Relaxed structures from a DFT study of these cases:
- a 2-atom Al cluster on 4H-SiC(0001), with one H on each top Si atom
- a single Al adatom on 4H-SiC(0001), with one H on each top Si atom
- a 3-atom Al cluster on 4H-SiC(0001), with one H on each top Si atom
- a 4-atom Al cluster on 4H-SiC(0001), with one H on each top Si atom
- a 5-atom Al cluster on 4H-SiC(0001), with one H on each top Si atom
- a 6-atom Al cluster on 4H-SiC(0001), with one H on each top Si atom

They can include metastable forms and reference structures, such as a clean host or a free molecule. Learned potentials proposed many of the starting structures, and made any amorphous part.

A slab (Al6C48H24Si48), relaxed in r2SCAN+rVV10 with the first 36 atoms held:
126
Lattice="10.6518 0 0 -5.3259 9.2248 0 0 0 29.3" pbc="T T F"
H 0 0 2
H 5.326 0 2
H 2.663 1.537 2
H 7.989 1.537 2
H 0 3.075 2
H 5.326 3.075 2
H -2.663 4.612 2
H 2.663 4.612 2
H 0 6.15 2
H 5.326 6.15 2
H -2.663 7.687 2
H 2.663 7.687 2
C 0 0 3.098
C 5.326 0 3.098
C 2.663 1.537 3.098
C 7.989 1.537 3.098
C 0 3.075 3.098
C 5.326 3.075 3.098
C -2.663 4.612 3.098
C 2.663 4.612 3.098
C 0 6.15 3.098
C 5.326 6.15 3.098
C -2.663 7.687 3.098
C 2.663 7.687 3.098
Si 3.551 0 3.729
Si 8.876 0 3.729
Si 0.888 1.537 3.729
Si 6.214 1.537 3.729
Si -1.775 3.075 3.729
Si 3.551 3.075 3.729
Si 0.888 4.612 3.729
Si 6.214 4.612 3.729
Si -1.775 6.15 3.729
Si 3.551 6.15 3.729
Si -4.438 7.687 3.729
Si 0.888 7.687 3.729
C 3.55 -0.001 5.617
C 0.888 1.537 5.617
C 6.213 1.537 5.617
C -1.775 3.074 5.617
C 3.55 3.075 5.618
C 0.888 4.612 5.618
C 6.213 4.612 5.617
C -1.775 6.149 5.617
C 3.55 6.149 5.617
C -4.439 7.686 5.617
C 0.888 7.686 5.617
C 3.55 9.224 5.617
Si 2.662 1.536 6.246
Si 7.988 1.535 6.245
Si 0 3.073 6.246
Si 5.325 3.073 6.246
Si 2.662 4.611 6.246
Si 7.988 4.611 6.245
Si 0 6.148 6.246
Si 5.325 6.148 6.246
Si -2.663 7.686 6.245
Si 2.662 7.686 6.246
Si -0.001 9.223 6.245
Si 5.325 9.223 6.245
C 2.662 1.535 8.131
C 7.988 1.535 8.129
C -0.001 3.072 8.131
C 5.325 3.073 8.131
C 2.662 4.61 8.132
C 7.988 4.61 8.129
C -0.001 6.147 8.131
C 5.325 6.147 8.131
C -2.664 7.685 8.129
C 2.662 7.684 8.131
C -0.001 9.222 8.129
C 5.325 9.222 8.129
Si 4.437 1.534 8.764
Si 9.762 1.533 8.764
Si 1.774 3.071 8.765
Si 7.101 3.072 8.764
Si -0.89 4.609 8.764
Si 4.437 4.609 8.766
Si 1.773 6.146 8.765
Si 7.1 6.147 8.765
Si -0.89 7.685 8.765
Si 4.437 7.685 8.764
Si -3.553 9.221 8.765
Si 1.773 9.222 8.764
C 7.098 -0.001 10.656
C 4.437 1.535 10.657
C 9.762 1.532 10.656
C 1.775 3.072 10.661
C 7.103 3.073 10.655
C -0.888 4.61 10.657
C 4.437 4.611 10.661
C -3.55 6.147 10.656
C 1.774 6.147 10.661
C -0.89 7.687 10.656
C 4.438 7.684 10.657
C -3.553 9.221 10.656
Si 2.662 1.532 11.275
Si 7.988 1.536 11.274
Si -0.004 3.071 11.268
Si 5.329 3.071 11.268
Si -2.663 4.611 11.277
Si 2.662 4.611 11.271
Si 5.329 6.149 11.276
Si -0.004 6.15 11.276
Si -2.663 7.685 11.277
Si 2.662 7.689 11.268
Si -0.002 9.223 11.276
Si 5.325 9.222 11.276
H 5.325 0 12.768
H 2.661 1.532 12.767
H 7.988 1.535 12.766
H -0.002 3.073 12.765
H 5.326 3.071 12.765
H 2.662 4.609 12.781
H 7.99 4.608 12.768
H 5.329 6.148 12.768
H -0.005 6.152 12.767
H -2.664 7.685 12.768
H 2.663 7.685 12.765
H 5.323 9.222 12.768
Al 3.177 6.194 15.149
Al 3.781 3.372 15.162
Al 1.01 4.277 15.163
Al 2.142 3.053 17.116
Al 4.293 4.956 17.102
Al 1.537 5.86 17.099

A slab (Al6C48H24Si48), relaxed in r2SCAN+rVV10 with the first 36 atoms held:
126
Lattice="10.6518 0 0 -5.3259 9.2248 0 0 0 29.3" pbc="T T F"
H 0 0 2
H 5.326 0 2
H 2.663 1.537 2
H 7.989 1.537 2
H 0 3.075 2
H 5.326 3.075 2
H -2.663 4.612 2
H 2.663 4.612 2
H 0 6.15 2
H 5.326 6.15 2
H -2.663 7.687 2
H 2.663 7.687 2
C 0 0 3.098
C 5.326 0 3.098
C 2.663 1.537 3.098
C 7.989 1.537 3.098
C 0 3.075 3.098
C 5.326 3.075 3.098
C -2.663 4.612 3.098
C 2.663 4.612 3.098
C 0 6.15 3.098
C 5.326 6.15 3.098
C -2.663 7.687 3.098
C 2.663 7.687 3.098
Si 3.551 0 3.729
Si 8.876 0 3.729
Si 0.888 1.537 3.729
Si 6.214 1.537 3.729
Si -1.775 3.075 3.729
Si 3.551 3.075 3.729
Si 0.888 4.612 3.729
Si 6.214 4.612 3.729
Si -1.775 6.15 3.729
Si 3.551 6.15 3.729
Si -4.438 7.687 3.729
Si 0.888 7.687 3.729
C 3.551 0 5.617
C 8.876 0 5.616
C 0.888 1.538 5.616
C 6.213 1.537 5.617
C -1.775 3.075 5.617
C 3.551 3.075 5.617
C 0.888 4.613 5.617
C 6.214 4.612 5.617
C -1.775 6.149 5.617
C 3.551 6.149 5.617
C -4.438 7.686 5.616
C 0.887 7.687 5.617
Si 0 0 6.243
Si 5.326 0 6.246
Si 2.664 1.538 6.244
Si 7.989 1.538 6.244
Si 0.001 3.075 6.245
Si 5.327 3.075 6.246
Si -2.662 4.612 6.246
Si 2.663 4.613 6.246
Si 0 6.15 6.247
Si 5.327 6.149 6.244
Si -2.662 7.687 6.245
Si 2.663 7.687 6.245
C 0 0 8.124
C 5.326 -0.001 8.13
C 2.664 1.538 8.127
C 7.988 1.538 8.127
C 0.001 3.076 8.128
C 5.327 3.075 8.13
C -2.662 4.612 8.13
C 2.663 4.613 8.13
C 0 6.15 8.131
C 5.327 6.148 8.127
C -2.662 7.686 8.128
C 2.662 7.687 8.128
Si 1.776 0.001 8.757
Si 7.101 0 8.763
Si -0.888 1.538 8.757
Si 4.439 1.538 8.765
Si 1.777 3.075 8.763
Si 7.102 3.075 8.765
Si -0.887 4.612 8.766
Si 4.439 4.612 8.765
Si -3.55 6.149 8.763
Si 1.776 6.15 8.766
Si -0.887 7.687 8.766
Si 4.439 7.686 8.757
C 1.777 0.001 10.646
C 9.763 1.538 10.645
C 4.44 7.686 10.645
C 7.1 0.001 10.656
C 4.439 1.538 10.657
C 1.777 3.076 10.656
C 7.102 3.075 10.657
C -0.886 4.612 10.66
C 4.439 4.612 10.657
C -3.55 6.148 10.656
C 1.776 6.152 10.66
C -0.888 7.687 10.66
Si 0.001 0 11.258
Si 5.325 0 11.278
Si 2.662 1.536 11.27
Si 7.991 1.537 11.27
Si 0.001 3.07 11.263
Si 5.327 3.075 11.276
Si -2.662 4.611 11.278
Si 2.664 4.614 11.278
Si 0.001 6.15 11.284
Si 5.326 6.152 11.27
Si -2.666 7.69 11.264
Si 2.668 7.69 11.263
H 0 0 12.742
H 5.327 0 12.769
H 2.656 1.53 12.762
H 8 1.534 12.761
H -0.001 3.058 12.765
H 5.326 3.075 12.766
H -2.662 4.612 12.769
H 2.663 4.612 12.769
H 0.001 6.15 12.774
H 5.324 6.16 12.762
H -2.676 7.695 12.765
H 2.678 7.695 12.765
Al -0.016 3.071 15.449
Al 2.641 7.673 15.444
Al -2.699 7.685 15.514
Al 1.259 0.733 15.834
Al 9.344 0.733 15.833
Al 5.301 7.734 15.831

A slab (Al6C48H24Si48), relaxed in r2SCAN+rVV10 with the first 36 atoms held:
126
Lattice="10.6518 0 0 -5.3259 9.2248 0 0 0 29.3" pbc="T T F"
H 0 0 2
H 5.326 0 2
H 2.663 1.537 2
H 7.989 1.537 2
H 0 3.075 2
H 5.326 3.075 2
H -2.663 4.612 2
H 2.663 4.612 2
H 0 6.15 2
H 5.326 6.15 2
H -2.663 7.687 2
H 2.663 7.687 2
C 0 0 3.098
C 5.326 0 3.098
C 2.663 1.537 3.098
C 7.989 1.537 3.098
C 0 3.075 3.098
C 5.326 3.075 3.098
C -2.663 4.612 3.098
C 2.663 4.612 3.098
C 0 6.15 3.098
C 5.326 6.15 3.098
C -2.663 7.687 3.098
C 2.663 7.687 3.098
Si 3.551 0 3.729
Si 8.876 0 3.729
Si 0.888 1.537 3.729
Si 6.214 1.537 3.729
Si -1.775 3.075 3.729
Si 3.551 3.075 3.729
Si 0.888 4.612 3.729
Si 6.214 4.612 3.729
Si -1.775 6.15 3.729
Si 3.551 6.15 3.729
Si -4.438 7.687 3.729
Si 0.888 7.687 3.729
C 3.551 0 5.617
C 8.876 0 5.616
C 0.888 1.538 5.616
C 6.214 1.537 5.617
C -1.775 3.075 5.617
C 3.551 3.075 5.617
C 0.888 4.612 5.616
C 6.214 4.612 5.617
C -1.775 6.15 5.616
C 3.551 6.15 5.617
C -4.438 7.687 5.616
C 0.888 7.687 5.616
Si 0 0 6.244
Si 5.326 0 6.246
Si 2.664 1.538 6.245
Si 7.989 1.538 6.245
Si 0.001 3.075 6.245
Si 5.327 3.075 6.246
Si -2.662 4.612 6.245
Si 2.664 4.613 6.245
Si 0 6.15 6.245
Si 5.326 6.15 6.245
Si -2.663 7.687 6.245
Si 2.663 7.688 6.245
C 0.001 0 8.126
C 5.326 0 8.129
C 2.664 1.538 8.129
C 7.989 1.538 8.129
C 0.001 3.076 8.127
C 5.326 3.075 8.13
C -2.662 4.613 8.129
C 2.664 4.613 8.129
C 0.001 6.15 8.127
C 5.326 6.15 8.129
C -2.662 7.688 8.127
C 2.663 7.688 8.127
Si 1.775 0 8.761
Si 7.102 0 8.763
Si -0.886 1.538 8.761
Si 4.439 1.538 8.764
Si 1.776 3.076 8.763
Si 7.102 3.076 8.764
Si -0.886 4.613 8.763
Si 4.439 4.613 8.764
Si -3.549 6.151 8.763
Si 1.775 6.151 8.763
Si -0.887 7.687 8.763
Si 4.438 7.689 8.761
C 7.101 0 10.654
C -0.884 1.538 10.652
C 4.439 1.537 10.659
C 1.776 3.076 10.654
C 7.102 3.076 10.659
C -0.885 4.612 10.653
C 4.438 4.613 10.659
C -3.55 6.15 10.654
C 1.775 6.152 10.653
C -0.889 7.686 10.653
C 4.437 7.69 10.652
C -3.551 9.223 10.653
Si 0 0 11.272
Si 2.66 1.536 11.264
Si 7.992 1.535 11.262
Si 0.001 3.076 11.274
Si 5.326 3.075 11.269
Si -2.659 4.614 11.275
Si 2.66 4.615 11.275
Si 0 6.15 11.274
Si 5.326 6.154 11.263
Si -2.662 7.687 11.274
Si 2.663 7.687 11.274
Si 0 9.22 11.275
H 0 0 12.762
H 2.664 1.536 12.762
H 7.991 1.539 12.761
H 0 3.073 12.764
H 5.327 3.075 12.78
H -2.657 4.614 12.764
H 2.659 4.618 12.765
H 0 6.15 12.763
H 5.325 6.151 12.761
H -2.664 7.688 12.764
H 2.665 7.689 12.764
H -0.002 9.219 12.764
Al 6.727 2.161 15.133
Al 5.402 4.75 15.145
Al 3.839 2.333 15.151
Al 5.262 1.427 17.092
Al 6.811 3.819 17.082
Al 3.941 3.992 17.099

A slab (Al6C48H24Si48), relaxed in r2SCAN+rVV10 with the first 36 atoms held:
126
Lattice="10.6518 0 0 -5.3259 9.2248 0 0 0 29.3" pbc="T T F"
H 0 0 2
H 5.326 0 2
H 2.663 1.537 2
H 7.989 1.537 2
H 0 3.075 2
H 5.326 3.075 2
H -2.663 4.612 2
H 2.663 4.612 2
H 0 6.15 2
H 5.326 6.15 2
H -2.663 7.687 2
H 2.663 7.687 2
C 0 0 3.098
C 5.326 0 3.098
C 2.663 1.537 3.098
C 7.989 1.537 3.098
C 0 3.075 3.098
C 5.326 3.075 3.098
C -2.663 4.612 3.098
C 2.663 4.612 3.098
C 0 6.15 3.098
C 5.326 6.15 3.098
C -2.663 7.687 3.098
C 2.663 7.687 3.098
Si 3.551 0 3.729
Si 8.876 0 3.729
Si 0.888 1.537 3.729
Si 6.214 1.537 3.729
Si -1.775 3.075 3.729
Si 3.551 3.075 3.729
Si 0.888 4.612 3.729
Si 6.214 4.612 3.729
Si -1.775 6.15 3.729
Si 3.551 6.15 3.729
Si -4.438 7.687 3.729
Si 0.888 7.687 3.729
C 3.551 0 5.616
C 8.877 0 5.617
C 0.888 1.537 5.616
C 6.214 1.538 5.616
C -1.775 3.075 5.616
C 3.551 3.075 5.617
C 0.888 4.612 5.616
C 6.214 4.612 5.617
C -1.775 6.149 5.617
C 3.551 6.15 5.617
C -4.438 7.687 5.617
C 0.888 7.687 5.616
Si 0 0 6.245
Si 5.326 0 6.245
Si 2.664 1.537 6.245
Si 7.989 1.538 6.245
Si 0 3.075 6.244
Si 5.326 3.075 6.245
Si -2.663 4.613 6.245
Si 2.664 4.613 6.245
Si 0.001 6.15 6.245
Si 5.327 6.15 6.246
Si -2.662 7.687 6.246
Si 2.664 7.688 6.246
C 0.001 0 8.129
C 5.326 0 8.127
C 2.663 1.538 8.127
C 7.989 1.538 8.127
C 0.001 3.075 8.127
C 5.326 3.075 8.129
C -2.662 4.613 8.129
C 2.664 4.613 8.129
C 0.001 6.15 8.127
C 5.327 6.15 8.13
C -2.662 7.687 8.129
C 2.664 7.688 8.129
Si 1.777 0.001 8.763
Si 7.101 0.002 8.763
Si -0.888 1.539 8.761
Si 4.439 1.537 8.763
Si 1.776 3.075 8.761
Si 7.102 3.075 8.762
Si -0.886 4.613 8.761
Si 4.439 4.613 8.764
Si -3.55 6.151 8.764
Si 1.776 6.151 8.763
Si -0.886 7.688 8.763
Si 4.439 7.688 8.764
C 1.777 0 10.654
C 7.101 0.002 10.653
C -0.889 1.54 10.652
C 4.437 1.536 10.653
C 1.775 3.073 10.653
C 7.101 3.075 10.654
C -0.884 4.613 10.652
C 4.439 4.612 10.659
C -3.55 6.15 10.659
C 1.776 6.151 10.654
C -0.885 7.687 10.653
C 4.439 7.688 10.659
Si 0.001 0.004 11.264
Si 5.326 0 11.274
Si 2.664 1.537 11.274
Si 7.989 1.538 11.274
Si 0 3.075 11.273
Si 5.326 3.07 11.274
Si -2.659 4.61 11.264
Si 2.66 4.611 11.264
Si 5.326 6.15 11.269
Si 0.001 6.15 11.274
Si -2.659 7.689 11.275
Si 2.66 7.69 11.275
H 0.001 0.003 12.761
H 5.327 0.001 12.763
H 2.662 1.538 12.764
H 7.991 1.539 12.764
H 0.001 3.075 12.762
H 5.324 3.069 12.764
H -2.661 4.612 12.761
H 2.663 4.612 12.762
H 0.001 6.148 12.764
H 5.327 6.15 12.78
H -2.657 7.689 12.764
H 2.659 7.693 12.764
Al 3.759 5.553 15.132
Al 5.581 7.793 15.146
Al 6.606 5.068 15.155
Al 5.04 4.496 17.087
Al -3.813 6.718 17.108
Al 4.022 7.2 17.08

A slab (Al6C48H24Si48), relaxed in PBEsol with the first 36 atoms held:
126
Lattice="10.6518 0 0 -5.3259 9.2248 0 0 0 29.3" pbc="T T F"
H 0 0 2
H 5.326 0 2
H 2.663 1.537 2
H 7.989 1.537 2
H 0 3.075 2
H 5.326 3.075 2
H -2.663 4.612 2
H 2.663 4.612 2
H 0 6.15 2
H 5.326 6.15 2
H -2.663 7.687 2
H 2.663 7.687 2
C 0 0 3.098
C 5.326 0 3.098
C 2.663 1.537 3.098
C 7.989 1.537 3.098
C 0 3.075 3.098
C 5.326 3.075 3.098
C -2.663 4.612 3.098
C 2.663 4.612 3.098
C 0 6.15 3.098
C 5.326 6.15 3.098
C -2.663 7.687 3.098
C 2.663 7.687 3.098
Si 3.551 0 3.729
Si 8.876 0 3.729
Si 0.888 1.537 3.729
Si 6.214 1.537 3.729
Si -1.775 3.075 3.729
Si 3.551 3.075 3.729
Si 0.888 4.612 3.729
Si 6.214 4.612 3.729
Si -1.775 6.15 3.729
Si 3.551 6.15 3.729
Si -4.438 7.687 3.729
Si 0.888 7.687 3.729
C 3.55 0 5.617
C 8.876 0 5.617
C 0.888 1.538 5.617
C 6.213 1.537 5.617
C -1.775 3.074 5.617
C 3.551 3.076 5.617
C 0.888 4.613 5.618
C 6.215 4.611 5.617
C -1.775 6.149 5.618
C 3.551 6.15 5.617
C -4.438 7.687 5.617
C 0.887 7.687 5.618
Si 0 0 6.245
Si 5.325 -0.001 6.248
Si 2.664 1.538 6.246
Si 7.988 1.537 6.246
Si 0.001 3.075 6.247
Si 5.326 3.075 6.248
Si -2.662 4.612 6.248
Si 2.663 4.613 6.248
Si 0 6.15 6.249
Si 5.327 6.149 6.246
Si -2.662 7.686 6.247
Si 2.662 7.687 6.247
C 0 0 8.128
C 5.325 -0.001 8.133
C 2.664 1.539 8.13
C 7.987 1.537 8.13
C 0.001 3.076 8.131
C 5.326 3.075 8.133
C -2.662 4.611 8.133
C 2.663 4.614 8.133
C 0 6.15 8.135
C 5.327 6.148 8.13
C -2.662 7.686 8.131
C 2.662 7.687 8.131
Si 1.776 0.001 8.761
Si 7.1 0 8.767
Si -0.889 1.537 8.761
Si 4.438 1.538 8.769
Si 1.776 3.076 8.767
Si 7.101 3.075 8.769
Si -0.887 4.612 8.77
Si 4.439 4.612 8.769
Si -3.55 6.149 8.767
Si 1.775 6.15 8.77
Si -0.888 7.687 8.771
Si 4.439 7.686 8.761
C 1.776 0.003 10.65
C 9.762 1.536 10.65
C 4.441 7.686 10.65
C 7.1 0 10.661
C 4.438 1.537 10.662
C 1.777 3.076 10.662
C 7.102 3.074 10.662
C -0.886 4.611 10.666
C 4.439 4.612 10.662
C -3.55 6.148 10.662
C 1.776 6.151 10.666
C -0.889 7.686 10.666
Si 0 0 11.268
Si 5.325 0 11.283
Si 2.662 1.536 11.277
Si 7.991 1.537 11.277
Si 0 3.068 11.268
Si 5.326 3.075 11.28
Si -2.663 4.611 11.284
Si 2.664 4.613 11.284
Si 0 6.15 11.29
Si 5.326 6.151 11.277
Si -2.668 7.691 11.269
Si 2.669 7.69 11.268
H 0.001 0 12.77
H 5.327 -0.001 12.787
H 2.651 1.527 12.783
H 8.004 1.532 12.783
H -0.002 3.06 12.793
H 5.326 3.075 12.783
H -2.661 4.612 12.788
H 2.663 4.613 12.788
H 0.001 6.149 12.794
H 5.324 6.165 12.783
H -2.676 7.696 12.794
H 2.676 7.694 12.793
Al -0.045 3.052 15.321
Al -2.751 7.712 15.338
Al 2.638 7.702 15.313
Al 9.317 0.745 15.841
Al 1.23 0.746 15.864
Al 5.272 7.747 15.859

A slab (Al6C48H24Si48), relaxed in rev-vdW-DF2 with the first 36 atoms held:
126
Lattice="10.6518 0 0 -5.3259 9.2248 0 0 0 29.3" pbc="T T F"
H 0 0 2
H 5.326 0 2
H 2.663 1.537 2
H 7.989 1.537 2
H 0 3.075 2
H 5.326 3.075 2
H -2.663 4.612 2
H 2.663 4.612 2
H 0 6.15 2
H 5.326 6.15 2
H -2.663 7.687 2
H 2.663 7.687 2
C 0 0 3.098
C 5.326 0 3.098
C 2.663 1.537 3.098
C 7.989 1.537 3.098
C 0 3.075 3.098
C 5.326 3.075 3.098
C -2.663 4.612 3.098
C 2.663 4.612 3.098
C 0 6.15 3.098
C 5.326 6.15 3.098
C -2.663 7.687 3.098
C 2.663 7.687 3.098
Si 3.551 0 3.729
Si 8.876 0 3.729
Si 0.888 1.537 3.729
Si 6.214 1.537 3.729
Si -1.775 3.075 3.729
Si 3.551 3.075 3.729
Si 0.888 4.612 3.729
Si 6.214 4.612 3.729
Si -1.775 6.15 3.729
Si 3.551 6.15 3.729
Si -4.438 7.687 3.729
Si 0.888 7.687 3.729
C 3.551 -0.001 5.624
C 8.876 0 5.624
C 0.889 1.538 5.624
C 6.214 1.537 5.624
C -1.775 3.075 5.624
C 3.552 3.075 5.624
C 0.888 4.612 5.625
C 6.214 4.612 5.624
C -1.775 6.15 5.625
C 3.55 6.149 5.624
C -4.438 7.686 5.624
C 0.887 7.687 5.625
Si 0 0 6.257
Si 5.326 0 6.26
Si 2.664 1.538 6.259
Si 7.989 1.538 6.258
Si 0.001 3.075 6.259
Si 5.326 3.075 6.26
Si -2.663 4.612 6.26
Si 2.663 4.612 6.26
Si 0 6.149 6.261
Si 5.326 6.149 6.259
Si -2.663 7.687 6.259
Si 2.663 7.687 6.259
C 0 -0.001 8.145
C 2.664 1.537 8.148
C 7.988 1.538 8.148
C 0.001 3.075 8.149
C 5.326 6.149 8.149
C -2.662 7.686 8.15
C 2.661 7.687 8.149
C 5.326 -0.001 8.151
C 5.327 3.075 8.151
C -2.662 4.613 8.151
C 2.663 4.612 8.151
C 0 6.15 8.153
Si 1.775 0 8.785
Si 7.101 0.001 8.79
Si -0.888 1.537 8.784
Si 4.439 1.537 8.791
Si 1.776 3.074 8.79
Si 7.102 3.075 8.791
Si -0.887 4.612 8.793
Si 4.438 4.612 8.791
Si -3.551 6.149 8.79
Si 1.775 6.149 8.793
Si -0.887 7.687 8.793
Si 4.439 7.686 8.784
C 1.777 0.001 10.681
C 7.099 0.001 10.69
C 4.439 1.538 10.691
C 9.762 1.537 10.681
C 1.778 3.076 10.69
C 7.101 3.075 10.691
C -0.886 4.612 10.694
C 4.439 4.612 10.691
C 7.102 6.147 10.69
C 1.775 6.15 10.694
C -0.888 7.686 10.694
C 4.439 7.685 10.681
Si 0 0 11.302
Si 5.324 0 11.32
Si 2.662 1.536 11.312
Si 7.99 1.537 11.311
Si 0.001 3.07 11.305
Si 5.326 3.075 11.318
Si -2.662 4.611 11.319
Si 2.664 4.613 11.32
Si 0 6.15 11.326
Si 5.326 6.151 11.312
Si -2.667 7.689 11.306
Si 2.667 7.69 11.305
H 0.001 -0.001 12.798
H 5.325 0.001 12.821
H 2.657 1.531 12.814
H 7.997 1.535 12.814
H 0 3.062 12.816
H 5.326 3.075 12.819
H 2.665 4.612 12.821
H 7.988 4.611 12.821
H 0 6.15 12.826
H 5.325 6.158 12.815
H -2.674 7.693 12.816
H 2.675 7.694 12.816
Al -0.045 3.11 15.517
Al -2.706 7.69 15.522
Al 2.592 7.677 15.509
Al 9.31 0.753 15.94
Al 1.24 0.755 15.971
Al 5.273 7.74 15.967

A slab (Al6C48H24Si48), relaxed in PBEsol with the first 36 atoms held:
126
Lattice="10.6518 0 0 -5.3259 9.2248 0 0 0 29.3" pbc="T T F"
H 0 0 2
H 5.326 0 2
H 2.663 1.537 2
H 7.989 1.537 2
H 0 3.075 2
H 5.326 3.075 2
H -2.663 4.612 2
H 2.663 4.612 2
H 0 6.15 2
H 5.326 6.15 2
H -2.663 7.687 2
H 2.663 7.687 2
C 0 0 3.098
C 5.326 0 3.098
C 2.663 1.537 3.098
C 7.989 1.537 3.098
C 0 3.075 3.098
C 5.326 3.075 3.098
C -2.663 4.612 3.098
C 2.663 4.612 3.098
C 0 6.15 3.098
C 5.326 6.15 3.098
C -2.663 7.687 3.098
C 2.663 7.687 3.098
Si 3.551 0 3.729
Si 8.876 0 3.729
Si 0.888 1.537 3.729
Si 6.214 1.537 3.729
Si -1.775 3.075 3.729
Si 3.551 3.075 3.729
Si 0.888 4.612 3.729
Si 6.214 4.612 3.729
Si -1.775 6.15 3.729
Si 3.551 6.15 3.729
Si -4.438 7.687 3.729
Si 0.888 7.687 3.729
C 3.551 -0.001 5.617
C 8.876 0.001 5.617
C 0.89 1.537 5.617
C 6.213 1.538 5.619
C -1.775 3.075 5.617
C 3.552 3.075 5.619
C 0.89 4.612 5.617
C 6.213 4.612 5.619
C -1.776 6.148 5.617
C 3.551 6.15 5.617
C 0.887 7.688 5.617
C 6.213 7.686 5.617
Si 0 0 6.243
Si 5.325 0.001 6.248
Si 2.665 1.537 6.249
Si 7.988 1.539 6.249
Si 0.002 3.075 6.245
Si 2.665 4.612 6.248
Si 7.989 4.611 6.248
Si 0 6.149 6.244
Si 5.326 6.148 6.249
Si -2.663 7.686 6.245
Si 2.662 7.688 6.245
Si 5.327 3.075 6.25
C 0 0 8.125
C 5.325 0.001 8.135
C 2.666 1.537 8.136
C 7.988 1.539 8.136
C 0.003 3.075 8.127
C 5.326 3.075 8.139
C 2.666 4.613 8.135
C 7.988 4.61 8.134
C 0 6.149 8.125
C 5.325 6.148 8.136
C -2.664 7.685 8.128
C 2.662 7.688 8.128
Si 7.1 -0.001 8.767
Si -0.884 1.538 8.76
Si 4.441 1.538 8.777
Si 1.776 3.076 8.767
Si 7.1 3.076 8.777
Si -0.885 4.612 8.763
Si 4.439 4.61 8.777
Si -3.55 6.149 8.767
Si 1.774 6.152 8.764
Si -0.889 7.684 8.763
Si 4.436 7.69 8.761
Si -3.552 9.221 8.761
C 7.099 0 10.662
C -0.879 1.538 10.65
C 4.44 1.537 10.68
C 1.777 3.076 10.662
C 7.101 3.076 10.68
C -0.881 4.611 10.65
C 4.438 4.611 10.68
C -3.55 6.148 10.661
C 1.773 6.155 10.651
C -0.892 7.682 10.65
C 4.434 7.694 10.65
C -3.554 9.217 10.65
Si 0 0 11.274
Si 2.654 1.53 11.259
Si 8 1.532 11.258
Si 0.001 3.077 11.277
Si 5.326 3.075 11.303
Si -2.65 4.617 11.286
Si 2.653 4.621 11.287
Si 0 6.15 11.275
Si 5.325 6.161 11.259
Si -2.662 7.686 11.277
Si 2.661 7.687 11.278
Si -0.002 9.211 11.286
H 0.001 0 12.776
H 2.66 1.525 12.787
H 8 1.541 12.787
H -0.005 3.073 12.78
H -2.631 4.622 12.789
H 2.64 4.634 12.79
H 0 6.149 12.777
H 5.317 6.158 12.787
H -2.662 7.693 12.78
H 2.668 7.683 12.78
H -0.007 9.193 12.789
H 5.325 3.075 12.878
Al 6.701 2.131 14.636
Al 3.82 2.354 14.645
Al 5.459 4.739 14.642
Al 5.206 1.433 16.598
Al 6.816 3.787 16.594
Al 3.973 4.001 16.602
